Relaxed structures from a DFT study of an As vacancy near the interface of Al2O3 on cation-terminated In0.5Ga0.5As(001)

They can include metastable forms and reference structures, such as a clean host or a free molecule. Learned potentials proposed many of the starting structures, and made any amorphous part.

A periodic cell (Al116As95Ga56H4In56O196, charge +1), relaxed in HSE06:
523
Lattice="11.849 11.7451 0 -11.849 11.7451 0 0.4268 0.5867 31.418" pbc="T T T"
Ga -2.72 3.201 0.036
In -5.329 5.645 0.015
In -11.318 11.878 0.028
O -3.989 10.578 0.127
O 7.876 10.61 0.131
In 0.526 11.851 0.098
Ga -2.791 14.88 0.059
In -5.351 17.462 0.08
Ga 2.686 3.323 0.214
Ga 2.66 15.063 0.237
In -0.398 6.645 0.259
In -0.458 18.345 0.283
In -5.712 11.794 0.455
In 6.128 11.773 0.469
Ga -8.934 9.158 0.829
Ga -2.88 9.271 0.83
Ga 2.987 9.172 0.882
Ga 8.89 9.243 0.866
As 4.411 4.747 1.542
As 4.396 16.494 1.515
As -1.556 4.74 1.644
As 7.616 13.642 1.567
As -4.303 7.451 1.749
As -4.196 13.537 1.652
As -1.636 16.465 1.661
As 1.577 7.484 1.827
As 10.555 10.729 1.845
As -10.131 13.41 1.814
As 1.685 13.435 1.841
As 1.532 19.214 1.824
As -1.291 10.765 1.873
As 7.428 7.62 1.976
As -7.411 10.605 2
As 4.485 10.624 2.087
Ga 9.316 12.47 2.887
In 0.129 3.279 3.079
In -5.893 15 3.076
In 0.021 14.969 3.11
In 5.901 15.023 3.104
Ga -2.936 6.076 3.247
Ga 3.158 6.128 3.191
Ga -2.816 12.095 3.22
Ga 3.107 17.826 3.19
In -5.832 8.949 3.277
In 0.103 9.119 3.312
Ga -3.003 17.833 3.252
In 0.124 20.881 3.334
Ga -8.8 12.089 3.384
Ga 3.017 12.108 3.39
In 6.137 9.336 3.733
As 1.739 4.656 4.638
As -4.199 10.518 4.622
As 1.721 16.327 4.616
As -1.469 1.878 4.709
As -4.309 4.615 4.678
As -7.488 7.578 4.728
As -1.527 7.573 4.673
As 4.377 7.648 4.74
As -7.36 13.54 4.717
As 4.537 13.467 4.732
As -1.527 13.569 4.714
As -4.311 16.352 4.709
As -1.504 19.29 4.668
As -10.104 10.529 4.791
As 1.712 10.528 4.795
In 6.145 11.612 5.824
In 0.083 0.274 6.118
In 0.087 6.097 6.11
In 5.946 6.095 6.136
Ga -2.876 9.06 6.142
In -5.792 11.973 6.124
In 0.058 12.03 6.145
In 0.158 17.809 6.13
Ga -2.957 3.187 6.183
Ga 3.05 3.194 6.166
In -5.851 6.116 6.162
Ga -8.778 9.05 6.247
Ga -2.908 14.944 6.202
Ga 3.088 14.906 6.163
Ga 3.015 9.031 6.268
Ga -2.644 20.455 6.462
As 7.556 13.269 7.468
As 1.665 1.725 7.623
As -1.53 4.642 7.6
As -4.253 7.601 7.613
As -7.398 10.546 7.641
As -1.523 10.537 7.611
As 4.455 10.532 7.595
As 10.329 10.537 7.601
As 1.69 13.461 7.619
As -1.492 16.403 7.625
As 4.419 16.386 7.629
As 1.683 19.307 7.647
As 4.389 4.651 7.653
As 1.626 7.552 7.661
As -4.247 13.443 7.65
As -4.316 19.247 7.71
In 6.02 14.823 8.994
In 0.059 3.185 9.095
Ga -2.88 6.12 9.071
Ga 3.022 6.11 9.111
In -5.834 9.056 9.115
In 0.038 9.055 9.095
In 5.967 9.078 9.136
Ga -8.801 12.001 9.087
Ga -2.871 11.981 9.114
Ga 3.069 11.991 9.072
Ga 8.927 11.976 9.09
In -5.849 14.923 9.099
In 0.094 14.916 9.102
Ga -2.849 17.816 9.143
Ga 3.064 17.843 9.11
In 0.079 20.78 9.1
As -4.252 4.607 10.483
As -10.192 10.533 10.541
As 1.666 10.521 10.525
As 10.326 13.432 10.548
As 4.42 13.457 10.547
As 1.643 4.666 10.567
As 4.409 7.548 10.579
As -1.525 7.563 10.572
As -4.236 10.512 10.58
As 7.607 10.501 10.581
As -1.493 13.444 10.579
As -7.448 13.469 10.567
As -4.243 16.383 10.581
As 1.667 16.415 10.564
As -1.503 19.315 10.585
As 4.43 19.302 10.568
Ga 3.02 3.207 12.007
Ga -2.893 9.013 12.04
Ga 2.997 9.024 11.979
Ga 8.961 9.016 12.05
In -5.807 12.028 12.021
In 6.042 12.026 12.026
Ga -2.851 14.937 12.034
Ga 3.044 14.948 11.996
Ga 8.975 14.947 11.996
In 6.054 17.83 12.031
Ga 3.008 20.765 11.976
In 0.08 6.13 12.081
In 6.042 6.124 12.078
In 0.101 11.971 12.06
In 11.921 11.979 12.058
In 0.104 17.868 12.088
As -7.457 10.497 13.358
As 4.394 10.493 13.36
As 1.639 1.791 13.48
As -1.501 4.624 13.528
As 4.411 4.639 13.487
As 1.658 7.623 13.55
As -1.528 10.47 13.489
As 10.315 10.476 13.5
As -4.229 13.525 13.495
As 1.66 13.537 13.477
As 7.621 13.532 13.485
As -1.484 16.378 13.544
As 4.422 16.383 13.479
As -4.21 7.54 13.556
As -4.202 19.307 13.583
As 1.668 19.373 13.553
Ga -8.781 12.003 14.766
Ga 3.078 12.003 14.769
Ga 3.053 6.107 14.944
In -5.862 9.112 14.871
In 5.986 9.128 14.89
Ga -2.858 12.011 14.896
Ga 8.985 12.024 14.9
Ga 3.063 17.85 14.94
In -5.876 14.931 15.002
In 5.975 14.929 15.001
In 0.076 3.212 15.087
Ga -2.831 6.046 15.068
In -0.039 8.988 15.057
In 0.093 14.953 15.087
Ga -2.822 17.796 15.079
In -0.035 20.735 15.061
As -10.257 10.699 16.227
As 1.595 10.696 16.22
As -4.406 10.742 16.297
As 7.445 10.756 16.311
As -7.336 13.213 16.334
As 4.518 13.213 16.34
As 4.503 7.558 16.378
As 4.505 19.304 16.377
As 1.756 4.692 16.488
As -1.476 13.333 16.478
As 10.368 13.337 16.487
As -4.21 16.279 16.528
As 7.637 16.277 16.529
As 1.766 16.437 16.488
As -1.457 7.43 16.67
As -1.453 19.182 16.678
Ga 2.904 9.051 17.414
Ga 2.904 20.795 17.414
Ga -3.09 9.1 17.491
Ga 8.762 9.107 17.499
Ga -8.77 14.65 17.639
Ga 3.083 14.651 17.643
In -5.432 6.441 17.799
In -5.429 18.19 17.799
In 0.415 0.508 18.019
In 0.423 12.252 18.008
Ga -2.975 14.556 18.001
Ga 8.869 14.561 18.01
O 1.537 7.999 18.162
O 1.537 19.744 18.162
In 0.501 6.191 18.305
In -5.752 12.131 18.284
In 6.097 12.137 18.294
In 0.505 17.935 18.303
O -4.464 8.154 18.39
O 7.386 8.159 18.391
O 1.628 2.127 18.592
O 1.629 13.872 18.593
O -3.995 13.232 18.924
O 7.852 13.238 18.937
O -7.503 15.082 18.948
H -2.207 3.708 19.022
O 4.347 15.081 18.955
H -2.201 15.444 19.016
O -9.002 10.013 19.09
O 2.845 10.016 19.089
O -3.076 10.154 19.108
O 8.772 10.156 19.118
O 3.394 6.024 19.516
O 3.389 17.769 19.521
Al 1.382 8.985 19.595
O -7.484 12.451 19.599
O 4.365 12.452 19.608
Al 1.382 20.729 19.596
O -6.09 10.263 19.667
O 5.757 10.263 19.673
O 0.746 4.633 19.765
Al 4.597 4.84 19.795
Al -4.604 9.296 19.753
Al 7.244 9.297 19.758
O -0.31 9.351 19.847
O 0.741 16.374 19.762
Al 4.594 16.585 19.801
O -5.763 17.579 19.787
O 6.083 17.578 19.788
O -0.181 11.776 19.925
O 11.66 11.78 19.937
O -0.308 21.098 19.852
Al 1.181 2.967 20.079
Al -1.635 10.642 20.119
Al 10.215 10.642 20.13
Al -7.78 10.793 20.144
Al 4.067 10.793 20.147
Al 1.18 14.71 20.079
O -0.029 6.969 20.465
O -0.03 18.712 20.465
Al -7.439 13.997 20.579
Al 4.405 13.998 20.588
Al -3.804 13.228 20.748
O -0.352 2.51 20.824
Al 8.04 13.229 20.76
O -0.348 14.25 20.836
O -5.54 13.961 20.896
O 6.305 13.962 20.91
Al 3.13 6.818 20.997
O 2.303 8.327 20.952
Al 3.126 18.561 21.004
O 2.299 20.07 20.954
O 2.633 2.941 21.092
O -2.244 12.238 21.105
O 9.6 12.238 21.12
O 2.629 14.687 21.095
Al 0.489 5.525 21.247
O -4.626 8.214 21.19
O 7.226 8.211 21.193
Al 0.489 17.267 21.244
Al -0.806 8.35 21.336
Al -0.805 20.091 21.34
Al -5.621 6.717 21.355
Al 6.231 6.714 21.355
O -2.229 9.539 21.397
O -7.061 15.774 21.379
O 4.782 15.775 21.385
O -2.226 21.278 21.404
O -3.242 14.846 21.496
O 8.602 14.85 21.502
Al -0.387 12.583 21.607
Al 11.452 12.595 21.625
O -8.626 10.631 21.794
O 3.221 10.634 21.796
Al -1.519 3.293 21.943
O -4.463 11.946 21.928
O 7.378 11.945 21.936
Al -5.101 15.438 21.905
Al 6.744 15.442 21.916
O 2.154 5.671 21.992
O 4.586 6.935 21.981
Al -1.518 15.033 21.954
O 2.149 17.41 21.993
O 4.584 18.678 21.985
O -0.856 4.918 22.234
O -7.502 12.945 22.171
O 4.339 12.951 22.182
O -0.854 16.661 22.232
O -4.876 17.188 22.349
Al 3.104 4.092 22.437
O -10.569 12.677 22.383
O 1.278 12.681 22.388
Al 3.1 15.836 22.442
O 6.962 17.193 22.356
O -1.919 7.4 22.463
Al -3.32 8.56 22.486
O 0.377 9.053 22.523
Al 2.193 9.26 22.467
O -1.915 19.139 22.474
Al -3.318 20.298 22.491
O 0.374 20.795 22.529
Al 2.19 21.004 22.468
Al -5.824 12.846 22.614
Al 6.019 12.849 22.621
Al -2.824 11.503 22.799
Al 9.015 11.503 22.809
Al -8.942 12.12 22.812
Al 2.902 12.118 22.823
O -0.94 11.443 22.997
O 10.9 11.442 23.017
O -0.807 2.329 23.251
O -0.808 14.096 23.28
O -5.279 14.447 23.352
O 6.563 14.45 23.365
Al -1.536 6.045 23.487
Al -1.526 17.779 23.491
O 1.638 3.757 23.604
O 2.922 8.115 23.629
O 1.644 15.5 23.619
O 2.918 19.852 23.628
O 4.19 4.771 23.692
O -3.258 9.972 23.653
O 8.587 9.966 23.658
O 4.189 16.513 23.7
Al 1.071 2.071 23.781
Al 3.837 6.573 23.791
O -4.213 7.704 23.829
O 7.636 7.692 23.833
Al -0.003 10.234 23.803
Al 1.058 13.818 23.788
Al 3.846 18.318 23.803
Al -0.008 21.974 23.811
Al -4.546 6.005 24.041
O -2.954 12.904 23.959
O 8.879 12.912 23.962
Al -4.512 17.73 24.031
O 1.828 10.338 24.06
O 1.825 22.081 24.06
O -2.868 5.199 24.241
O -2.853 16.926 24.248
O -0.064 6.377 24.436
O -5.629 12.221 24.384
O 6.208 12.22 24.391
O -9.015 13.044 24.352
O 2.826 13.031 24.366
O -0.061 18.109 24.45
Al -4.46 13.529 24.586
Al 7.374 13.529 24.604
Al 1.215 5.122 24.714
O 5.296 6.817 24.743
Al 1.223 16.861 24.735
O 5.316 18.574 24.735
Al 10.346 13.444 24.906
Al -1.51 13.457 24.931
Al -3.638 8.96 25.085
Al 2.435 8.986 25.091
Al 8.21 8.952 25.09
Al 2.434 20.731 25.085
O 0.274 1.473 25.23
O 2.658 5.956 25.239
O -0.787 9.582 25.232
O 0.27 13.222 25.245
Al 5.068 16.41 25.243
Al -6.782 16.458 25.244
O 6.828 16.544 25.241
O -5.018 16.558 25.247
O -0.79 21.315 25.242
O 2.666 17.696 25.258
O -5.458 9.57 25.404
O 6.388 9.561 25.397
O -2.339 7.59 25.544
O -2.344 19.327 25.553
Al -3.283 4.162 25.706
Al -0.414 7.791 25.696
Al -3.287 15.909 25.736
Al -0.415 19.525 25.702
O -1.581 3.378 25.784
O -1.582 15.13 25.827
Al -6.418 8.18 25.893
Al 5.426 8.173 25.887
Al 6.117 11.242 25.869
Al -5.721 11.254 25.87
Al -8.116 13.247 25.873
Al 3.726 13.222 25.886
O -3.974 14.28 26.041
O -7.208 14.825 25.969
O 4.651 14.788 25.97
O 7.869 14.283 26.062
O 1.277 8.337 26.215
O 3.759 8.767 26.217
O 1.279 20.068 26.206
O 3.76 20.524 26.205
O 1.059 4.333 26.301
O -2.065 12.278 26.313
O 9.787 12.268 26.291
O 1.067 16.07 26.323
O -7.22 11.861 26.548
O 4.614 11.829 26.555
O -3.217 9.724 26.678
O 8.625 9.722 26.684
Al -1.527 10.532 26.687
Al 10.32 10.526 26.696
Al 0.774 1.072 26.833
Al 0.777 12.818 26.842
O 4.544 5.406 26.911
O 4.561 17.117 26.904
Al 2.642 5.133 27.002
O -0.684 6.594 27.047
Al -2.447 6.68 27.045
Al 2.65 16.871 27.024
Al -0.398 3.69 27.083
O -5.245 7.488 27.079
O 6.579 7.508 27.103
O 0.286 11.201 27.064
O -9.42 13.254 27.112
O 2.429 13.252 27.13
Al -0.389 15.431 27.113
O -0.686 18.341 27.065
Al -2.449 18.427 27.06
O 0.278 22.946 27.061
O -3.101 5.072 27.243
O -4.855 12.074 27.233
O 6.985 12.077 27.22
O -3.132 16.835 27.267
Al -3.363 13.085 27.4
Al 8.495 13.053 27.371
Al 2.639 8.119 27.598
Al 2.631 19.859 27.582
Al 4.88 15.425 27.734
Al -6.985 15.458 27.734
O -0.254 2.098 27.871
O -0.256 13.831 27.896
O 1.953 6.479 27.974
Al -4.182 8.867 28.018
Al 7.652 8.874 28.024
O 1.948 18.22 27.987
Al 5.6 6.379 28.148
Al 5.628 18.091 28.114
O 3.112 3.84 28.201
O -0.989 9.476 28.199
O 3.132 15.577 28.216
O -1.005 21.239 28.232
Al 0.293 6.234 28.433
O 4.189 7.599 28.438
O -5.749 9.711 28.447
O 6.083 9.755 28.439
Al 5.439 12.131 28.357
Al -6.4 12.169 28.35
O 4.196 19.323 28.386
O -2.958 7.492 28.459
O -6.914 13.889 28.474
O 4.936 13.86 28.479
O 8.829 14.448 28.53
O -3.181 14.475 28.543
O -5.609 16.426 28.505
O 6.292 16.375 28.466
Al 0.289 17.982 28.456
O -2.965 19.248 28.465
Al 0.417 10.412 28.598
Al 0.398 22.187 28.612
O -0.068 4.525 28.678
O 2.007 9.544 28.703
Al -8.738 13.729 28.737
Al -3.874 16.038 28.74
Al 8.034 15.995 28.701
O -0.074 16.27 28.702
O 1.994 21.3 28.668
O 9.259 12.097 28.842
Al 3.107 13.723 28.763
O -2.569 12.131 28.876
O -8.102 11.934 29.139
O 3.736 11.926 29.154
Al 10.598 13.182 29.22
Al -1.161 13.098 29.268
Al -1.827 8.501 29.441
Al -6.628 8.571 29.414
Al 5.231 8.611 29.433
O 8.454 9.542 29.509
O -3.36 9.55 29.485
Al -1.848 20.25 29.463
O -0.367 7.217 29.67
Al -8.782 10.495 29.735
O -0.011 11.743 29.742
O -0.371 18.98 29.686
O -0.063 23.545 29.721
O -5.662 7.112 29.75
O 6.211 7.168 29.781
Al 3.061 10.499 29.784
Al -3.755 11.196 29.775
Al 8.088 11.196 29.781
O -5.317 12.053 29.836
O 6.532 12.059 29.846
O 1.759 2.156 29.91
O 1.739 13.893 29.928
Al 0.673 3.56 29.998
Al 0.647 15.293 30.029
O -3.51 4.796 30.413
O -3.55 16.561 30.467
O -0.931 2.713 30.553
O -7.651 9.385 30.567
O 4.231 9.419 30.601
O -0.952 14.429 30.56
H -7.671 15.024 30.682
H 4.141 15.003 30.696
O 1.514 4.655 31.069
O 1.486 16.401 31.09
O -1.394 8.802 31.174
O -9.684 10.786 31.219
O -1.482 20.496 31.223
O 2.214 10.801 31.293
